Relaxed structures: P-3m1 Pr2O2S(0001) on Cccm SrGa2Te4(010)

6 cells of Pr2O2S(0001) on 1 of SrGa2Te4(010), with [1-100] along [100]; the film is strained by −2.3% and −2.9% in the plane and +2.5% along its normal. The learned potential PET-MAD placed the film on the substrate, for up to three pairs of terminations. DFT then relaxed up to 6 Å on each side of the interface, with the rest of the substrate held and the rest of the film rigid, and the same atoms of each slab alone.

The interface (16 Ga, 36 O, 36 Pr, 18 S, 8 Sr and 32 Te atoms), relaxed in r2SCAN+rVV10:
146
Lattice="6.7235 0 0 0 11.715 0 0 0 57.6" pbc="T T F"
Sr 0.004 8.78 6.852
Te 1.479 5.846 6.987
Te 5.245 11.707 6.987
Ga 3.486 0.093 8.958
Te 1.787 2.076 8.978
Te 4.939 3.77 8.969
Ga 3.24 5.758 8.957
Ga 0.092 0.115 9.149
Ga 6.631 5.733 9.149
Te 4.923 7.804 9.187
Te 1.805 9.762 9.186
Te 5.052 0.011 11.093
Te 1.675 5.843 11.091
Sr 3.362 2.929 11.975
Sr 3.362 8.786 11.975
Te 1.757 0 12.866
Te 4.967 5.857 12.866
Ga 6.716 0 14.806
Ga 0.008 5.857 14.806
Te 5.043 2.04 14.895
Te 1.681 3.817 14.895
Te 1.681 7.897 14.895
Te 5.043 9.675 14.895
Ga 3.37 0 14.984
Ga 3.354 5.857 14.984
Te 1.605 0 16.924
Te 5.118 5.857 16.924
Sr 0 2.929 17.815
Sr 0 8.786 17.815
Te 5.118 0 18.706
Te 1.605 5.857 18.706
Ga 3.354 0 20.646
Ga 3.37 5.857 20.646
Te 1.681 2.04 20.735
Te 5.043 3.817 20.735
Te 5.043 7.897 20.735
Te 1.681 9.675 20.735
Ga 0.008 0 20.824
Ga 6.716 5.857 20.824
Te 4.967 0 22.764
Te 1.757 5.857 22.764
Sr 3.362 2.929 23.655
Sr 3.362 8.786 23.655
Te 5.03 5.913 24.539
Te 1.678 11.694 24.551
Te 4.943 1.964 26.426
Te 1.751 3.959 26.409
Ga 0.06 6.036 26.487
Ga 6.635 11.614 26.492
Ga 3.426 5.972 26.64
Te 1.762 7.979 26.711
Te 4.937 9.666 26.727
Ga 3.256 11.669 26.678
Te 1.513 0.019 28.637
Te 5.16 5.9 28.611
Sr 6.709 3.008 28.829
O 6.713 3.385 31.184
O 3.357 9.31 31.35
O 3.368 1.54 31.394
O 3.273 5.376 31.396
O 0.021 7.363 31.385
O 6.664 11.286 31.434
Pr 4.461 7.359 31.881
Pr 1.107 9.317 31.923
Pr 4.427 3.472 32.045
Pr 1.08 5.431 32.033
Pr 4.447 11.254 32
Pr 1.132 1.446 32.064
S 5.568 5.406 33.947
S 2.224 7.365 33.938
S 5.574 9.299 33.942
S 5.578 1.523 33.968
S 2.197 3.454 33.967
S 2.22 11.251 33.966
Pr 3.333 1.502 35.928
Pr 6.691 3.457 35.929
Pr 3.329 5.415 35.921
Pr 6.695 7.367 35.909
Pr 3.336 9.309 35.912
Pr 6.69 11.261 35.916
O 1.086 1.504 36.575
O 4.447 3.456 36.575
O 1.086 5.409 36.575
O 4.447 7.361 36.575
O 1.086 9.313 36.575
O 4.447 11.266 36.575
O 3.333 1.506 38.366
O 6.695 3.458 38.366
O 3.333 5.41 38.366
O 6.695 7.363 38.366
O 3.333 9.316 38.366
O 6.695 11.268 38.366
Pr 1.089 1.505 39.022
Pr 4.451 3.458 39.022
Pr 1.089 5.41 39.022
Pr 4.451 7.363 39.022
Pr 1.089 9.315 39.022
Pr 4.451 11.268 39.022
S 5.571 1.504 40.987
S 2.21 3.457 40.987
S 5.571 5.409 40.987
S 2.21 7.362 40.987
S 5.571 9.314 40.987
S 2.21 11.267 40.987
Pr 3.33 1.503 42.953
Pr 6.692 3.456 42.953
Pr 3.33 5.408 42.953
Pr 6.692 7.361 42.953
Pr 3.33 9.313 42.953
Pr 6.692 11.266 42.953
O 1.086 1.504 43.61
O 4.447 3.456 43.61
O 1.086 5.409 43.61
O 4.447 7.361 43.61
O 1.086 9.313 43.61
O 4.447 11.266 43.61
O 3.333 1.506 45.4
O 6.695 3.458 45.4
O 3.333 5.41 45.4
O 6.695 7.363 45.4
O 3.333 9.316 45.4
O 6.695 11.268 45.4
Pr 1.082 1.502 46.084
Pr 4.443 3.455 46.084
Pr 1.082 5.407 46.084
Pr 4.443 7.36 46.084
Pr 1.082 9.312 46.084
Pr 4.443 11.264 46.084
S 5.567 1.504 48.085
S 2.205 3.457 48.085
S 5.567 5.409 48.085
S 2.205 7.362 48.085
S 5.567 9.314 48.085
S 2.205 11.267 48.085
Pr 3.323 1.499 50.096
Pr 6.685 3.451 50.096
Pr 3.323 5.404 50.096
Pr 6.685 7.356 50.096
Pr 3.323 9.309 50.096
Pr 6.685 11.261 50.096
O 1.08 1.499 50.735
O 4.442 3.451 50.735
O 1.08 5.404 50.735
O 4.442 7.356 50.735
O 1.08 9.309 50.735
O 4.442 11.261 50.735

The strained slab of P-3m1 Pr2O2S(0001) alone (36 O, 36 Pr and 18 S atoms), relaxed in r2SCAN+rVV10:
90
Lattice="6.7235 0 0 0 11.715 0 0 0 33.6" pbc="T T F"
O 3.322 1.536 7.147
O 6.684 3.489 7.147
O 3.322 5.441 7.147
O 6.684 7.394 7.147
O 3.322 9.346 7.147
O 6.684 11.299 7.147
Pr 1.077 1.536 7.793
Pr 4.439 3.489 7.793
Pr 1.077 5.441 7.793
Pr 4.439 7.394 7.793
Pr 1.077 9.346 7.793
Pr 4.439 11.299 7.793
S 5.559 1.536 9.761
S 2.197 3.488 9.761
S 5.559 5.441 9.761
S 2.197 7.393 9.761
S 5.559 9.346 9.761
S 2.197 11.298 9.761
Pr 3.317 1.536 11.724
Pr 6.679 3.488 11.724
Pr 3.317 5.441 11.724
Pr 6.679 7.393 11.724
Pr 3.317 9.345 11.724
Pr 6.679 11.298 11.724
O 1.071 1.535 12.384
O 4.433 3.488 12.384
O 1.071 5.44 12.384
O 4.433 7.393 12.384
O 1.071 9.345 12.384
O 4.433 11.298 12.384
O 3.319 1.537 14.174
O 6.68 3.49 14.174
O 3.319 5.442 14.174
O 6.68 7.395 14.174
O 3.319 9.347 14.174
O 6.68 11.3 14.174
Pr 1.075 1.537 14.831
Pr 4.436 3.489 14.831
Pr 1.075 5.442 14.831
Pr 4.436 7.394 14.831
Pr 1.075 9.347 14.831
Pr 4.436 11.299 14.831
S 5.557 1.536 16.796
S 2.195 3.489 16.796
S 5.557 5.441 16.796
S 2.195 7.394 16.796
S 5.557 9.346 16.796
S 2.195 11.299 16.796
Pr 3.315 1.535 18.762
Pr 6.677 3.488 18.762
Pr 3.315 5.44 18.762
Pr 6.677 7.393 18.762
Pr 3.315 9.345 18.762
Pr 6.677 11.297 18.762
O 1.071 1.535 19.418
O 4.433 3.488 19.418
O 1.071 5.44 19.418
O 4.433 7.393 19.418
O 1.071 9.345 19.418
O 4.433 11.298 19.418
O 3.319 1.537 21.208
O 6.68 3.49 21.208
O 3.319 5.442 21.208
O 6.68 7.395 21.208
O 3.319 9.347 21.208
O 6.68 11.3 21.208
Pr 1.067 1.534 21.892
Pr 4.429 3.486 21.892
Pr 1.067 5.439 21.892
Pr 4.429 7.391 21.892
Pr 1.067 9.344 21.892
Pr 4.429 11.296 21.892
S 5.552 1.536 23.893
S 2.19 3.489 23.893
S 5.552 5.441 23.893
S 2.19 7.394 23.893
S 5.552 9.346 23.893
S 2.19 11.299 23.893
Pr 3.309 1.53 25.904
Pr 6.67 3.483 25.904
Pr 3.309 5.435 25.904
Pr 6.67 7.388 25.904
Pr 3.309 9.34 25.904
Pr 6.67 11.293 25.904
O 1.066 1.531 26.543
O 4.427 3.483 26.543
O 1.066 5.436 26.543
O 4.427 7.388 26.543
O 1.066 9.341 26.543
O 4.427 11.293 26.543
